Relaxed point defects in Zr3Si2 (P4/mbm)

Each is one defect in a periodic cell, named by the atoms that it adds and removes. Nearby atoms may have rearranged, and its site needn't be the most stable one. Unless it was free, the lattice is the bulk crystal's, which may come from another functional.

Cu in place of one Zr atom (CuSi24Zr35), relaxed in r2SCAN:
60
Lattice="7.1059 7.1059 0 -7.1059 7.1059 0 0 0 11.12" pbc="T T T"
Cu 0 0 0
Si 0.875 2.687 0
Zr -3.553 3.553 0
Zr 3.553 3.553 0
Si -0.86 4.403 0
Si -4.419 6.231 0
Si 2.703 6.245 0
Zr 0 7.106 0
Si -2.703 7.966 0
Si 4.419 7.981 0
Si 0.86 9.809 0
Si -0.875 11.525 0
Zr -1.213 2.285 1.847
Zr 1.245 4.784 1.846
Zr -2.322 5.861 1.846
Zr 4.82 5.893 1.847
Zr -4.82 8.319 1.847
Zr 2.322 8.351 1.846
Zr -1.245 9.428 1.846
Zr 1.213 11.926 1.847
Si 0.874 2.682 3.706
Zr -3.553 3.553 3.689
Zr 3.553 3.553 3.689
Si -0.863 4.412 3.695
Si -4.424 6.232 3.706
Si 2.694 6.243 3.695
Zr 0 7.106 3.694
Si -2.694 7.969 3.695
Si 4.424 7.98 3.706
Si 0.863 9.8 3.695
Si -0.874 11.53 3.706
Zr 0 0 3.756
Zr -1.235 2.321 5.56
Zr 1.236 4.793 5.56
Zr -2.313 5.869 5.56
Zr 4.785 5.871 5.56
Zr -4.785 8.341 5.56
Zr 2.313 8.342 5.56
Zr -1.236 9.419 5.56
Zr 1.235 11.891 5.56
Zr 0 0 7.364
Si 0.874 2.682 7.414
Zr -3.553 3.553 7.431
Zr 3.553 3.553 7.431
Si -0.863 4.412 7.426
Si -4.424 6.232 7.414
Si 2.694 6.243 7.426
Zr 0 7.106 7.426
Si -2.694 7.969 7.426
Si 4.424 7.98 7.414
Si 0.863 9.8 7.426
Si -0.874 11.53 7.414
Zr -1.213 2.285 9.273
Zr 1.245 4.784 9.274
Zr -2.322 5.861 9.274
Zr 4.82 5.893 9.273
Zr -4.82 8.319 9.273
Zr 2.322 8.351 9.274
Zr -1.245 9.428 9.274
Zr 1.213 11.926 9.273

Cu in place of one Si atom (CuSi23Zr36), relaxed in r2SCAN:
60
Lattice="7.1059 7.1059 0 -7.1059 7.1059 0 0 0 11.12" pbc="T T T"
Si 0.865 2.694 0
Zr -3.552 3.569 0
Si -0.859 4.417 0
Si -4.419 6.24 0
Cu 2.694 6.247 0
Zr -7.09 7.107 0
Zr -0.011 7.097 0
Si -2.682 7.976 0
Si 4.4 7.953 0
Si 0.866 9.782 0
Zr -3.561 10.648 0
Si -0.877 11.525 0
Zr -1.246 2.307 1.843
Zr -2.316 5.867 1.848
Zr -4.791 8.343 1.848
Zr 1.229 4.782 1.857
Zr 4.814 5.867 1.862
Zr 2.315 8.367 1.862
Zr -1.235 9.424 1.856
Zr 1.236 11.895 1.85
Zr 0 0.001 3.702
Si 0.867 2.687 3.708
Zr -3.552 3.553 3.702
Zr 3.551 3.55 3.706
Si -0.866 4.42 3.708
Si -4.419 6.24 3.705
Si 2.689 6.242 3.681
Zr -0.003 7.104 3.706
Si -2.686 7.973 3.702
Si 4.42 7.973 3.705
Si 0.866 9.794 3.711
Si -0.865 11.524 3.711
Zr -1.236 2.317 5.56
Zr 1.242 4.795 5.56
Zr -2.318 5.872 5.56
Zr 4.789 5.87 5.56
Zr -4.786 8.341 5.56
Zr 2.317 8.341 5.56
Zr -1.244 9.415 5.56
Zr 1.24 11.899 5.56
Zr 0 0.001 7.418
Si 0.867 2.687 7.413
Zr -3.552 3.553 7.418
Zr 3.551 3.55 7.414
Si -0.866 4.42 7.413
Si -4.419 6.24 7.415
Si 2.689 6.242 7.439
Zr -0.003 7.104 7.414
Si -2.686 7.973 7.418
Si 4.42 7.973 7.415
Si 0.866 9.794 7.409
Si -0.865 11.524 7.409
Zr -1.246 2.307 9.277
Zr 1.229 4.782 9.263
Zr -2.316 5.867 9.272
Zr 4.814 5.867 9.258
Zr -4.791 8.343 9.272
Zr 2.315 8.367 9.258
Zr -1.235 9.424 9.264
Zr 1.236 11.895 9.27

Sc in place of one Zr atom (ScSi24Zr35), relaxed in r2SCAN:
60
Lattice="7.1059 7.1059 0 -7.1059 7.1059 0 0 0 11.12" pbc="T T T"
Sc 0 0 0
Si 0.864 2.687 0
Zr -3.553 3.553 0
Zr 3.553 3.553 0
Si -0.866 4.421 0
Si -4.419 6.241 0
Si 2.685 6.24 0
Zr 0 7.106 0
Si -2.685 7.972 0
Si 4.419 7.97 0
Si 0.866 9.791 0
Si -0.864 11.525 0
Zr 1.236 4.788 1.85
Zr -2.318 5.87 1.85
Zr 2.318 8.342 1.85
Zr -1.236 9.424 1.85
Zr -1.241 2.327 1.858
Zr 4.779 5.864 1.858
Zr -4.779 8.347 1.858
Zr 1.241 11.885 1.858
Zr 0 0 3.716
Si 0.867 2.686 3.706
Zr -3.553 3.553 3.702
Zr 3.553 3.553 3.702
Si -0.867 4.42 3.705
Si -4.42 6.239 3.706
Si 2.686 6.239 3.705
Zr 0 7.106 3.7
Si -2.686 7.973 3.705
Si 4.42 7.972 3.706
Si 0.867 9.792 3.705
Si -0.867 11.526 3.706
Zr -1.237 2.318 5.56
Zr 1.234 4.79 5.56
Zr -2.316 5.871 5.56
Zr 4.788 5.869 5.56
Zr -4.788 8.343 5.56
Zr 2.316 8.34 5.56
Zr -1.234 9.422 5.56
Zr 1.237 11.894 5.56
Zr 0 0 7.405
Si 0.867 2.686 7.414
Zr -3.553 3.553 7.418
Zr 3.553 3.553 7.418
Si -0.867 4.42 7.415
Si -4.42 6.239 7.414
Si 2.686 6.239 7.415
Zr 0 7.106 7.42
Si -2.686 7.973 7.415
Si 4.42 7.972 7.414
Si 0.867 9.792 7.415
Si -0.867 11.526 7.414
Zr -1.241 2.327 9.262
Zr 1.236 4.788 9.27
Zr -2.318 5.87 9.27
Zr 4.779 5.864 9.262
Zr -4.779 8.347 9.262
Zr 2.318 8.342 9.27
Zr -1.236 9.424 9.27
Zr 1.241 11.885 9.262

Sc in place of one Si atom (ScSi23Zr36), relaxed in r2SCAN:
60
Lattice="7.1059 7.1059 0 -7.1059 7.1059 0 0 0 11.12" pbc="T T T"
Si 0.871 2.687 0
Zr -3.555 3.569 0
Si -0.866 4.424 0
Si -4.427 6.231 0
Sc 2.654 6.207 0
Zr -7.09 7.103 0
Zr -0.068 7.119 0
Si -2.702 7.957 0
Si 4.483 8.036 0
Si 0.862 9.793 0
Zr -3.54 10.591 0
Si -0.865 11.521 0
Zr -1.214 2.339 1.865
Zr 1.147 4.7 1.929
Zr -2.327 5.86 1.854
Zr 4.884 5.877 1.906
Zr -4.799 8.332 1.854
Zr 2.324 8.437 1.906
Zr -1.232 9.427 1.857
Zr 1.238 11.897 1.863
Si 2.689 6.242 3.632
Si 0.865 2.67 3.738
Si -0.883 4.418 3.738
Si -4.418 6.241 3.711
Zr -0.003 7.108 3.699
Si -2.686 7.972 3.701
Si 4.431 7.984 3.726
Si 0.861 9.797 3.731
Zr -3.551 10.656 3.699
Zr 3.546 10.661 3.721
Si -0.862 11.52 3.731
Zr 0.003 14.205 3.721
Zr -1.237 2.315 5.56
Zr 1.256 4.809 5.56
Zr -2.321 5.887 5.56
Zr 4.771 5.868 5.56
Zr -4.772 8.338 5.56
Zr 2.315 8.324 5.56
Zr -1.251 9.408 5.56
Zr 1.244 11.902 5.56
Si 0.865 2.67 7.382
Si -0.883 4.418 7.382
Si -4.418 6.241 7.409
Zr -0.003 7.108 7.421
Si -2.686 7.972 7.419
Si 4.431 7.984 7.394
Si 0.861 9.797 7.389
Zr -3.551 10.656 7.421
Zr 3.546 10.661 7.399
Si -0.862 11.52 7.389
Zr 0.003 14.205 7.399
Si 2.689 6.242 7.488
Zr 1.147 4.7 9.191
Zr 4.884 5.877 9.214
Zr 2.324 8.437 9.214
Zr -1.214 2.339 9.255
Zr -2.327 5.86 9.266
Zr -4.799 8.332 9.266
Zr -1.232 9.427 9.263
Zr 1.238 11.897 9.258

As in place of one Zr atom (AsSi24Zr35), relaxed in r2SCAN:
60
Lattice="7.1059 7.1059 0 -7.1059 7.1059 0 0 0 11.12" pbc="T T T"
As 0 0 0
Si 0.906 2.789 0
Zr -3.553 3.553 0
Zr 3.553 3.553 0
Si -0.866 4.43 0
Si -4.317 6.2 0
Si 2.675 6.24 0
Zr 0 7.106 0
Si -2.675 7.972 0
Si 4.317 8.011 0
Si 0.866 9.781 0
Si -0.906 11.423 0
Zr -1.226 2.312 1.825
Zr 4.794 5.88 1.825
Zr -4.794 8.332 1.825
Zr 1.226 11.9 1.825
Zr 1.237 4.793 1.86
Zr -2.312 5.869 1.86
Zr 2.312 8.342 1.86
Zr -1.237 9.418 1.86
Zr 0 0 3.711
Si 0.873 2.671 3.699
Zr -3.553 3.553 3.685
Zr 3.553 3.553 3.685
Si -0.869 4.405 3.701
Si -4.435 6.233 3.699
Si 2.701 6.237 3.701
Zr 0 7.106 3.702
Si -2.701 7.974 3.701
Si 4.435 7.978 3.699
Si 0.869 9.807 3.701
Si -0.873 11.54 3.699
Zr -1.224 2.305 5.56
Zr 1.239 4.783 5.56
Zr -2.322 5.866 5.56
Zr 4.801 5.882 5.56
Zr -4.801 8.33 5.56
Zr 2.322 8.345 5.56
Zr -1.239 9.428 5.56
Zr 1.224 11.907 5.56
Zr 0 0 7.41
Si 0.873 2.671 7.421
Zr -3.553 3.553 7.435
Zr 3.553 3.553 7.435
Si -0.869 4.405 7.419
Si -4.435 6.233 7.421
Si 2.701 6.237 7.419
Zr 0 7.106 7.418
Si -2.701 7.974 7.419
Si 4.435 7.978 7.421
Si 0.869 9.807 7.419
Si -0.873 11.54 7.421
Zr -1.226 2.312 9.295
Zr 1.237 4.793 9.26
Zr -2.312 5.869 9.26
Zr 4.794 5.88 9.295
Zr -4.794 8.332 9.295
Zr 2.312 8.342 9.26
Zr -1.237 9.418 9.26
Zr 1.226 11.9 9.295

As in place of one Si atom (AsSi23Zr36), relaxed in r2SCAN:
60
Lattice="7.1059 7.1059 0 -7.1059 7.1059 0 0 0 11.12" pbc="T T T"
Si 0.867 2.686 0
Si -0.867 4.42 0
Si -4.419 6.24 0
As 2.658 6.211 0
Zr -0.015 7.11 0
Si -2.688 7.971 0
Si 4.472 8.025 0
Si 0.867 9.788 0
Zr -3.549 10.643 0
Zr 3.549 10.657 0
Si -0.871 11.525 0
Zr -0.002 14.207 0
Zr -1.229 2.324 1.866
Zr 1.223 4.776 1.876
Zr -2.316 5.871 1.856
Zr 4.789 5.877 1.855
Zr -4.788 8.343 1.856
Zr 2.324 8.342 1.855
Zr -1.237 9.422 1.851
Zr 1.233 11.892 1.851
Si 0.868 2.683 3.713
Zr -3.553 3.554 3.709
Zr 3.552 3.554 3.704
Si -0.869 4.421 3.713
Si -4.42 6.239 3.706
Si 2.686 6.239 3.714
Zr -7.105 7.105 3.709
Zr 0.001 7.105 3.704
Si -2.685 7.973 3.707
Si 4.42 7.973 3.708
Si 0.868 9.791 3.704
Si -0.868 11.526 3.704
Zr -1.237 2.316 5.56
Zr 1.235 4.788 5.56
Zr -2.32 5.873 5.56
Zr 4.792 5.869 5.56
Zr -4.786 8.339 5.56
Zr 2.316 8.344 5.56
Zr -1.235 9.424 5.56
Zr 1.235 11.893 5.56
Si 0.868 2.683 7.407
Zr -3.553 3.554 7.411
Zr 3.552 3.554 7.416
Si -0.869 4.421 7.407
Si -4.42 6.239 7.414
Si 2.686 6.239 7.406
Zr -7.105 7.105 7.411
Zr 0.001 7.105 7.416
Si -2.685 7.973 7.413
Si 4.42 7.973 7.412
Si 0.868 9.791 7.416
Si -0.868 11.526 7.416
Zr 1.223 4.776 9.244
Zr -1.229 2.324 9.254
Zr -2.316 5.871 9.264
Zr 4.789 5.877 9.265
Zr -4.788 8.343 9.264
Zr 2.324 8.342 9.265
Zr -1.237 9.422 9.27
Zr 1.233 11.892 9.269

Ga in place of one Zr atom (GaSi24Zr35), relaxed in r2SCAN:
60
Lattice="7.1059 7.1059 0 -7.1059 7.1059 0 0 0 11.12" pbc="T T T"
Ga 0 0 0
Si 0.894 2.739 0
Zr -3.553 3.553 0
Zr 3.553 3.553 0
Si -0.865 4.416 0
Si -4.366 6.212 0
Si 2.69 6.241 0
Zr 0 7.106 0
Si -2.69 7.971 0
Si 4.366 8 0
Si 0.865 9.796 0
Si -0.894 11.472 0
Zr -1.217 2.301 1.838
Zr 4.805 5.888 1.838
Zr -4.805 8.323 1.838
Zr 1.217 11.911 1.838
Zr 1.239 4.788 1.853
Zr -2.318 5.866 1.853
Zr 2.318 8.345 1.853
Zr -1.239 9.424 1.853
Zr 0 0 3.722
Si 0.873 2.675 3.704
Zr -3.553 3.553 3.692
Zr 3.553 3.553 3.692
Si -0.867 4.409 3.699
Si -4.431 6.233 3.704
Si 2.697 6.239 3.699
Zr 0 7.106 3.696
Si -2.697 7.973 3.699
Si 4.431 7.979 3.704
Si 0.867 9.803 3.699
Si -0.873 11.537 3.704
Zr -1.227 2.312 5.56
Zr 1.238 4.789 5.56
Zr -2.317 5.868 5.56
Zr 4.794 5.879 5.56
Zr -4.794 8.333 5.56
Zr 2.317 8.343 5.56
Zr -1.238 9.423 5.56
Zr 1.227 11.9 5.56
Zr 0 0 7.398
Si 0.873 2.675 7.416
Zr -3.553 3.553 7.428
Zr 3.553 3.553 7.428
Si -0.867 4.409 7.421
Si -4.431 6.233 7.416
Si 2.697 6.239 7.421
Zr 0 7.106 7.424
Si -2.697 7.973 7.421
Si 4.431 7.979 7.416
Si 0.867 9.803 7.421
Si -0.873 11.537 7.416
Zr -1.217 2.301 9.282
Zr 1.239 4.788 9.267
Zr -2.318 5.866 9.267
Zr 4.805 5.888 9.282
Zr -4.805 8.323 9.282
Zr 2.318 8.345 9.267
Zr -1.239 9.424 9.267
Zr 1.217 11.911 9.282

Ga in place of one Si atom (GaSi23Zr36), relaxed in r2SCAN:
60
Lattice="7.1059 7.1059 0 -7.1059 7.1059 0 0 0 11.12" pbc="T T T"
Si 0.871 2.691 0
Zr -3.552 3.561 0
Si -0.862 4.423 0
Si -4.422 6.237 0
Ga 2.674 6.227 0
Zr -7.098 7.107 0
Zr -0.026 7.114 0
Si -2.69 7.969 0
Si 4.429 7.982 0
Si 0.869 9.789 0
Zr -3.544 10.633 0
Si -0.869 11.528 0
Zr -1.238 2.315 1.852
Zr 1.22 4.773 1.869
Zr -2.318 5.866 1.852
Zr 4.817 5.868 1.867
Zr -4.793 8.34 1.852
Zr 2.315 8.37 1.867
Zr -1.236 9.423 1.855
Zr 1.238 11.897 1.855
Zr 0.001 0 3.712
Si 0.866 2.683 3.712
Zr -3.553 3.554 3.712
Zr 3.552 3.551 3.705
Si -0.87 4.419 3.712
Si -4.42 6.239 3.707
Si 2.687 6.24 3.689
Zr -0.002 7.105 3.705
Si -2.686 7.972 3.704
Si 4.421 7.974 3.708
Si 0.866 9.794 3.713
Si -0.864 11.525 3.713
Zr -1.236 2.317 5.56
Zr 1.242 4.795 5.56
Zr -2.317 5.873 5.56
Zr 4.786 5.869 5.56
Zr -4.786 8.341 5.56
Zr 2.316 8.339 5.56
Zr -1.242 9.417 5.56
Zr 1.24 11.899 5.56
Zr 0.001 0 7.408
Si 0.866 2.683 7.408
Zr -3.553 3.554 7.408
Zr 3.552 3.551 7.415
Si -0.87 4.419 7.408
Si -4.42 6.239 7.413
Si 2.687 6.24 7.431
Zr -0.002 7.105 7.415
Si -2.686 7.972 7.416
Si 4.421 7.974 7.412
Si 0.866 9.794 7.407
Si -0.864 11.525 7.407
Zr -1.238 2.315 9.268
Zr 1.22 4.773 9.251
Zr -2.318 5.866 9.268
Zr 4.817 5.868 9.253
Zr -4.793 8.34 9.268
Zr 2.315 8.37 9.253
Zr -1.236 9.423 9.265
Zr 1.238 11.897 9.265

Bi in place of one Zr atom (BiSi24Zr35), relaxed in r2SCAN:
60
Lattice="7.1059 7.1059 0 -7.1059 7.1059 0 0 0 11.12" pbc="T T T"
Bi 0 0 0
Si 0.917 2.832 0
Zr -3.553 3.553 0
Zr 3.553 3.553 0
Si -0.87 4.444 0
Si -4.274 6.189 0
Si 2.662 6.236 0
Zr 0 7.106 0
Si -2.662 7.976 0
Si 4.274 8.023 0
Si 0.87 9.768 0
Si -0.917 11.38 0
Zr -1.246 2.345 1.84
Zr 4.761 5.86 1.84
Zr -4.761 8.352 1.84
Zr 1.246 11.867 1.84
Zr 1.233 4.8 1.87
Zr -2.306 5.873 1.87
Zr 2.306 8.339 1.87
Zr -1.233 9.411 1.87
Zr 0 0 3.692
Si 0.871 2.672 3.7
Zr -3.553 3.553 3.696
Zr 3.553 3.553 3.696
Si -0.869 4.409 3.711
Si -4.433 6.235 3.7
Si 2.697 6.237 3.711
Zr 0 7.106 3.713
Si -2.697 7.975 3.711
Si 4.433 7.976 3.7
Si 0.869 9.803 3.711
Si -0.871 11.539 3.7
Zr -1.224 2.302 5.56
Zr 1.239 4.781 5.56
Zr -2.325 5.867 5.56
Zr 4.804 5.882 5.56
Zr -4.804 8.33 5.56
Zr 2.325 8.344 5.56
Zr -1.239 9.431 5.56
Zr 1.224 11.91 5.56
Zr 0 0 7.429
Si 0.871 2.672 7.42
Zr -3.553 3.553 7.424
Zr 3.553 3.553 7.424
Si -0.869 4.409 7.409
Si -4.433 6.235 7.42
Si 2.697 6.237 7.409
Zr 0 7.106 7.407
Si -2.697 7.975 7.409
Si 4.433 7.976 7.42
Si 0.869 9.803 7.409
Si -0.871 11.539 7.42
Zr -1.246 2.345 9.28
Zr 1.233 4.8 9.25
Zr -2.306 5.873 9.25
Zr 4.761 5.86 9.28
Zr 2.306 8.339 9.25
Zr -4.761 8.352 9.28
Zr -1.233 9.411 9.25
Zr 1.246 11.867 9.28

Bi in place of one Si atom (BiSi23Zr36), relaxed in r2SCAN:
60
Lattice="7.1059 7.1059 0 -7.1059 7.1059 0 0 0 11.12" pbc="T T T"
Si 0.87 2.684 0
Zr -3.556 3.564 0
Si -0.869 4.423 0
Si -4.428 6.231 0
Bi 2.643 6.196 0
Zr -7.095 7.102 0
Zr -0.092 7.14 0
Si -2.706 7.953 0
Si 4.536 8.089 0
Si 0.87 9.791 0
Zr -3.519 10.567 0
Si -0.868 11.528 0
Zr -1.22 2.333 1.886
Zr 1.165 4.718 1.945
Zr -2.322 5.863 1.858
Zr 4.865 5.882 1.906
Zr -4.796 8.337 1.858
Zr 2.329 8.418 1.906
Zr -1.235 9.424 1.853
Zr 1.232 11.891 1.858
Si 0.866 2.667 3.739
Zr -3.558 3.559 3.731
Si -0.886 4.419 3.739
Si -4.419 6.239 3.706
Si 2.688 6.241 3.703
Zr -7.099 7.101 3.731
Zr -0.002 7.106 3.707
Si -2.688 7.971 3.702
Si 4.425 7.978 3.721
Si 0.86 9.797 3.726
Zr -3.552 10.657 3.707
Si -0.862 11.519 3.726
Zr -1.24 2.313 5.56
Zr 1.241 4.794 5.56
Zr -2.327 5.884 5.56
Zr 4.786 5.868 5.56
Zr -4.774 8.332 5.56
Zr 2.315 8.339 5.56
Zr -1.247 9.412 5.56
Zr 1.242 11.901 5.56
Si 0.866 2.667 7.381
Zr -3.558 3.559 7.389
Si -0.886 4.419 7.381
Si -4.419 6.239 7.414
Si 2.688 6.241 7.417
Zr -7.099 7.101 7.389
Zr -0.002 7.106 7.413
Si -2.688 7.971 7.418
Si 4.425 7.978 7.399
Si 0.86 9.797 7.394
Zr -3.552 10.657 7.413
Si -0.862 11.519 7.394
Zr -1.22 2.333 9.234
Zr 1.165 4.718 9.175
Zr 4.865 5.882 9.214
Zr 2.329 8.418 9.214
Zr -2.322 5.863 9.262
Zr -4.796 8.337 9.262
Zr -1.235 9.424 9.267
Zr 1.232 11.891 9.262

Au in place of one Zr atom (AuSi24Zr35), relaxed in r2SCAN:
60
Lattice="7.1059 7.1059 0 -7.1059 7.1059 0 0 0 11.12" pbc="T T T"
Au 0 0 0
Si 0.891 2.724 0
Zr -3.553 3.553 0
Zr 3.553 3.553 0
Si -0.861 4.408 0
Si -4.382 6.215 0
Si 2.698 6.245 0
Zr 0 7.106 0
Si -2.698 7.967 0
Si 4.382 7.997 0
Si 0.861 9.804 0
Si -0.891 11.488 0
Zr -1.22 2.294 1.848
Zr 4.812 5.886 1.848
Zr -4.812 8.326 1.848
Zr 1.22 11.918 1.848
Zr 1.244 4.789 1.854
Zr -2.316 5.861 1.854
Zr 2.316 8.35 1.854
Zr -1.244 9.422 1.854
Zr 0 0 3.742
Si 0.874 2.682 3.704
Zr -3.553 3.553 3.694
Zr 3.553 3.553 3.694
Si -0.863 4.412 3.7
Si -4.424 6.232 3.704
Si 2.694 6.243 3.7
Zr 0 7.106 3.7
Si -2.694 7.968 3.7
Si 4.424 7.98 3.704
Si 0.863 9.8 3.7
Si -0.874 11.53 3.704
Zr -1.232 2.315 5.56
Zr 1.237 4.791 5.56
Zr -2.315 5.869 5.56
Zr 4.791 5.874 5.56
Zr -4.791 8.338 5.56
Zr 2.315 8.343 5.56
Zr -1.237 9.421 5.56
Zr 1.232 11.897 5.56
Zr 0 0 7.378
Si 0.874 2.682 7.416
Zr -3.553 3.553 7.426
Zr 3.553 3.553 7.426
Si -0.863 4.412 7.42
Si -4.424 6.232 7.416
Si 2.694 6.243 7.42
Zr 0 7.106 7.421
Si -2.694 7.968 7.42
Si 4.424 7.98 7.416
Si 0.863 9.8 7.42
Si -0.874 11.53 7.416
Zr -1.22 2.294 9.272
Zr 1.244 4.789 9.267
Zr -2.316 5.861 9.267
Zr 4.812 5.886 9.272
Zr -4.812 8.326 9.272
Zr 2.316 8.35 9.267
Zr -1.244 9.422 9.267
Zr 1.22 11.918 9.272

Au in place of one Si atom (AuSi23Zr36), relaxed in r2SCAN:
60
Lattice="7.1059 7.1059 0 -7.1059 7.1059 0 0 0 11.12" pbc="T T T"
Si 0.861 2.69 0
Zr -3.552 3.576 0
Si -0.863 4.414 0
Si -4.421 6.238 0
Au 2.669 6.222 0
Zr -7.083 7.107 0
Zr -0.041 7.109 0
Si -2.688 7.971 0
Si 4.45 8.003 0
Si 0.87 9.784 0
Zr -3.55 10.618 0
Si -0.875 11.529 0
Zr -1.244 2.309 1.86
Zr 1.198 4.751 1.894
Zr -2.316 5.865 1.85
Zr 4.848 5.873 1.89
Zr -4.794 8.342 1.85
Zr 2.32 8.401 1.89
Zr -1.232 9.426 1.854
Zr 1.237 11.895 1.853
Si 0.866 2.678 3.723
Zr -3.553 3.557 3.715
Si -0.875 4.419 3.723
Si -4.418 6.24 3.704
Si 2.688 6.241 3.685
Zr -7.101 7.106 3.715
Zr -0.004 7.103 3.707
Si -2.686 7.973 3.698
Si 4.42 7.973 3.714
Si 0.861 9.797 3.722
Zr -3.555 10.654 3.707
Si -0.862 11.52 3.722
Zr -1.237 2.316 5.56
Zr 1.242 4.795 5.56
Zr -2.323 5.879 5.56
Zr 4.786 5.867 5.56
Zr -4.779 8.336 5.56
Zr 2.314 8.339 5.56
Zr -1.25 9.409 5.56
Zr 1.243 11.902 5.56
Si 0.866 2.678 7.397
Zr -3.553 3.557 7.405
Si -0.875 4.419 7.397
Si -4.418 6.24 7.416
Si 2.688 6.241 7.435
Zr -7.101 7.106 7.405
Zr -0.004 7.103 7.413
Si -2.686 7.973 7.422
Si 4.42 7.973 7.406
Si 0.861 9.797 7.398
Zr -3.555 10.654 7.413
Si -0.862 11.52 7.398
Zr 1.198 4.751 9.226
Zr 4.848 5.873 9.23
Zr 2.32 8.401 9.23
Zr -1.244 2.309 9.26
Zr -2.316 5.865 9.27
Zr -4.794 8.342 9.27
Zr -1.232 9.426 9.266
Zr 1.237 11.895 9.267

Al in place of one Zr atom (AlSi24Zr35), relaxed in r2SCAN:
60
Lattice="7.1059 7.1059 0 -7.1059 7.1059 0 0 0 11.12" pbc="T T T"
Al 0 0 0
Si 0.881 2.709 0
Zr -3.553 3.553 0
Zr 3.553 3.553 0
Si -0.866 4.413 0
Si -4.397 6.225 0
Si 2.692 6.24 0
Zr 0 7.106 0
Si -2.692 7.972 0
Si 4.397 7.987 0
Si 0.866 9.798 0
Si -0.881 11.503 0
Zr -1.223 2.305 1.845
Zr 1.24 4.783 1.849
Zr -2.323 5.866 1.849
Zr 4.801 5.883 1.845
Zr -4.801 8.328 1.845
Zr 2.323 8.345 1.849
Zr -1.24 9.429 1.849
Zr 1.223 11.907 1.845
Zr 0 0 3.716
Si 0.872 2.678 3.706
Zr -3.553 3.553 3.694
Zr 3.553 3.553 3.694
Si -0.867 4.412 3.699
Si -4.428 6.234 3.706
Si 2.694 6.239 3.699
Zr 0 7.106 3.691
Si -2.694 7.973 3.699
Si 4.428 7.978 3.706
Si 0.867 9.8 3.699
Si -0.872 11.534 3.706
Zr -1.228 2.313 5.56
Zr 1.236 4.79 5.56
Zr -2.316 5.87 5.56
Zr 4.793 5.878 5.56
Zr -4.793 8.334 5.56
Zr 2.316 8.342 5.56
Zr -1.236 9.422 5.56
Zr 1.228 11.899 5.56
Zr 0 0 7.404
Si 0.872 2.678 7.414
Zr -3.553 3.553 7.426
Zr 3.553 3.553 7.426
Si -0.867 4.412 7.421
Si -4.428 6.234 7.414
Si 2.694 6.239 7.421
Zr 0 7.106 7.429
Si -2.694 7.973 7.421
Si 4.428 7.978 7.414
Si 0.867 9.8 7.421
Si -0.872 11.534 7.414
Zr -1.223 2.305 9.275
Zr 1.24 4.783 9.271
Zr -2.323 5.866 9.271
Zr 4.801 5.883 9.275
Zr -4.801 8.328 9.275
Zr 2.323 8.345 9.271
Zr -1.24 9.429 9.271
Zr 1.223 11.907 9.275

Al in place of one Si atom (AlSi23Zr36), relaxed in r2SCAN:
60
Lattice="7.1059 7.1059 0 -7.1059 7.1059 0 0 0 11.12" pbc="T T T"
Si 0.871 2.689 0
Zr -3.551 3.563 0
Si -0.864 4.424 0
Si -4.424 6.235 0
Al 2.684 6.237 0
Zr -7.096 7.108 0
Zr -0.033 7.115 0
Si -2.693 7.966 0
Si 4.431 7.984 0
Si 0.868 9.792 0
Zr -3.543 10.626 0
Si -0.867 11.527 0
Zr -1.236 2.317 1.852
Zr 1.21 4.763 1.874
Zr -2.321 5.865 1.852
Zr 4.83 5.866 1.875
Zr -4.794 8.338 1.852
Zr 2.314 8.383 1.875
Zr -1.236 9.423 1.856
Zr 1.238 11.897 1.857
Zr 0 0 3.714
Si 0.866 2.681 3.714
Zr -3.553 3.553 3.714
Si -0.871 4.419 3.714
Si -4.42 6.239 3.708
Si 2.688 6.241 3.677
Zr -0.002 7.106 3.705
Si -2.687 7.972 3.703
Si 4.422 7.975 3.71
Si 0.865 9.795 3.718
Zr -3.553 10.657 3.705
Si -0.864 11.524 3.718
Zr -1.237 2.316 5.56
Zr 1.244 4.797 5.56
Zr -2.317 5.874 5.56
Zr 4.782 5.869 5.56
Zr -4.784 8.342 5.56
Zr 2.316 8.335 5.56
Zr -1.244 9.415 5.56
Zr 1.241 11.9 5.56
Zr 0 0 7.406
Si 0.866 2.681 7.406
Zr -3.553 3.553 7.406
Si -0.871 4.419 7.406
Si -4.42 6.239 7.412
Si 2.688 6.241 7.443
Zr -0.002 7.106 7.415
Si -2.687 7.972 7.417
Si 4.422 7.975 7.41
Si 0.865 9.795 7.402
Zr -3.553 10.657 7.415
Si -0.864 11.524 7.402
Zr 1.21 4.763 9.246
Zr 4.83 5.866 9.245
Zr 2.314 8.383 9.245
Zr -1.236 2.317 9.268
Zr -2.321 5.865 9.268
Zr -4.794 8.338 9.268
Zr -1.236 9.423 9.264
Zr 1.238 11.897 9.263

Pd in place of one Zr atom (PdSi24Zr35), relaxed in r2SCAN:
60
Lattice="7.1059 7.1059 0 -7.1059 7.1059 0 0 0 11.12" pbc="T T T"
Pd 0 0 0
Si 0.871 2.674 0
Zr -3.553 3.553 0
Zr 3.553 3.553 0
Si -0.86 4.401 0
Si -4.431 6.235 0
Si 2.705 6.245 0
Zr 0 7.106 0
Si -2.705 7.966 0
Si 4.431 7.977 0
Si 0.86 9.811 0
Si -0.871 11.537 0
Zr 1.244 4.783 1.847
Zr -2.323 5.861 1.847
Zr 2.323 8.35 1.847
Zr -1.244 9.429 1.847
Zr -1.219 2.285 1.853
Zr 4.82 5.887 1.853
Zr -4.82 8.324 1.853
Zr 1.219 11.926 1.853
Si 0.874 2.687 3.707
Zr -3.553 3.553 3.689
Zr 3.553 3.553 3.689
Si -0.863 4.415 3.695
Si -4.419 6.231 3.707
Si 2.691 6.243 3.695
Zr 0 7.106 3.693
Si -2.691 7.969 3.695
Si 4.419 7.98 3.707
Si 0.863 9.797 3.695
Si -0.874 11.525 3.707
Zr 0 0 3.753
Zr -1.235 2.318 5.56
Zr 1.235 4.794 5.56
Zr -2.312 5.871 5.56
Zr 4.787 5.87 5.56
Zr -4.787 8.341 5.56
Zr 2.312 8.341 5.56
Zr -1.235 9.418 5.56
Zr 1.235 11.893 5.56
Zr 0 0 7.367
Si 0.874 2.687 7.413
Zr -3.553 3.553 7.431
Zr 3.553 3.553 7.431
Si -0.863 4.415 7.425
Si -4.419 6.231 7.413
Si 2.691 6.243 7.425
Zr 0 7.106 7.427
Si -2.691 7.969 7.425
Si 4.419 7.98 7.413
Si 0.863 9.797 7.425
Si -0.874 11.525 7.413
Zr -1.219 2.285 9.267
Zr 1.244 4.783 9.273
Zr -2.323 5.861 9.273
Zr 4.82 5.887 9.267
Zr -4.82 8.324 9.267
Zr 2.323 8.35 9.273
Zr -1.244 9.429 9.273
Zr 1.219 11.926 9.267
